Relaxed structures: Ni(111) on Al2O3(100) (β-gallia structure)

The metal film is strained to fit the substrate, and the learned potential PET-MAD placed it. DFT then relaxed the substrate's upper half and the film's two nearest planes, with the rest of the film rigid.

The substrate's slab alone (24 Al and 36 O atoms), relaxed in r2SCAN+rVV10:
60
Lattice="2.9048 5.6114 0 -5.8096 5.6114 0 0 0 28.9447" pbc="T T F"
O 0 0.238 5.529
O 0 2.686 5.5
O -2.905 5.85 5.529
O 0 5.85 5.529
O -2.905 8.297 5.5
O 0 8.298 5.5
Al -1.452 1.467 5.748
Al -4.357 7.078 5.748
Al -1.452 7.078 5.748
Al -2.905 4.261 6.349
Al 0 4.261 6.349
Al -2.905 9.873 6.349
O -4.357 4.24 7.364
O -1.453 4.24 7.364
O 1.452 4.24 7.364
O -1.453 1.496 7.563
O -4.357 7.108 7.563
O -1.453 7.108 7.563
Al 0 1.459 8.522
Al -2.905 7.07 8.522
Al 0 7.07 8.522
Al -4.357 4.338 9.262
Al -1.452 4.338 9.262
Al 1.452 4.338 9.262
O -2.905 5.516 9.298
O 0 5.516 9.298
O -2.905 11.127 9.298
O -2.905 2.982 9.437
O 0 2.982 9.437
O -2.905 8.594 9.437
O -1.453 4.164 11.191
O 1.452 4.164 11.191
O -1.453 9.776 11.191
O -1.453 1.654 11.305
O -4.358 7.266 11.305
O -1.453 7.266 11.305
Al -2.905 2.824 11.384
Al -0.001 2.824 11.384
Al -2.905 8.435 11.384
Al -4.357 5.706 12.082
Al -1.452 5.706 12.082
Al 1.453 5.706 12.082
O 0 0.058 13.048
O -2.904 5.669 13.048
O 0 5.669 13.048
O -2.905 2.916 13.268
O -0.001 2.916 13.268
O -2.905 8.527 13.268
Al -1.453 2.897 14.28
Al 1.452 2.897 14.28
Al -1.453 8.509 14.28
Al 0 0.082 14.865
Al -2.905 5.693 14.865
Al 0 5.693 14.865
O -4.357 4.475 15.118
O -1.452 4.475 15.118
O 1.452 4.475 15.118
O -4.357 6.919 15.093
O -1.453 6.919 15.093
O 1.452 6.919 15.093

The strained film alone (40 Ni atoms), relaxed in r2SCAN+rVV10:
40
Lattice="2.9048 5.6114 0 -5.8096 5.6114 0 0 0 28.9447" pbc="T T F"
Ni 0.53 2.327 17.22
Ni -1.793 2.888 17.22
Ni -0.051 4.572 17.22
Ni -2.374 5.133 17.22
Ni -4.698 5.694 17.22
Ni 1.692 6.255 17.22
Ni -0.631 6.816 17.22
Ni -2.955 7.378 17.22
Ni -1.212 9.061 17.22
Ni -3.536 9.622 17.22
Ni -0.792 1.945 19.241
Ni 0.951 3.629 19.241
Ni -1.373 4.19 19.241
Ni -3.696 4.751 19.241
Ni 2.694 5.312 19.241
Ni 0.37 5.873 19.241
Ni -1.954 6.435 19.241
Ni -4.277 6.996 19.241
Ni -0.211 8.118 19.241
Ni -2.535 8.679 19.241
Ni 0.213 1.003 21.275
Ni -0.367 3.247 21.275
Ni -2.691 3.808 21.275
Ni 1.375 4.931 21.275
Ni -0.948 5.492 21.275
Ni -3.272 6.053 21.275
Ni 0.794 7.175 21.275
Ni -1.529 7.736 21.275
Ni -3.853 8.297 21.275
Ni -2.11 9.981 21.275
Ni 0.601 2.312 23.276
Ni -1.723 2.873 23.276
Ni 0.02 4.557 23.276
Ni -2.304 5.118 23.276
Ni -4.628 5.679 23.276
Ni 1.763 6.24 23.276
Ni -0.561 6.801 23.276
Ni -2.885 7.362 23.276
Ni -1.142 9.046 23.276
Ni -3.466 9.607 23.276
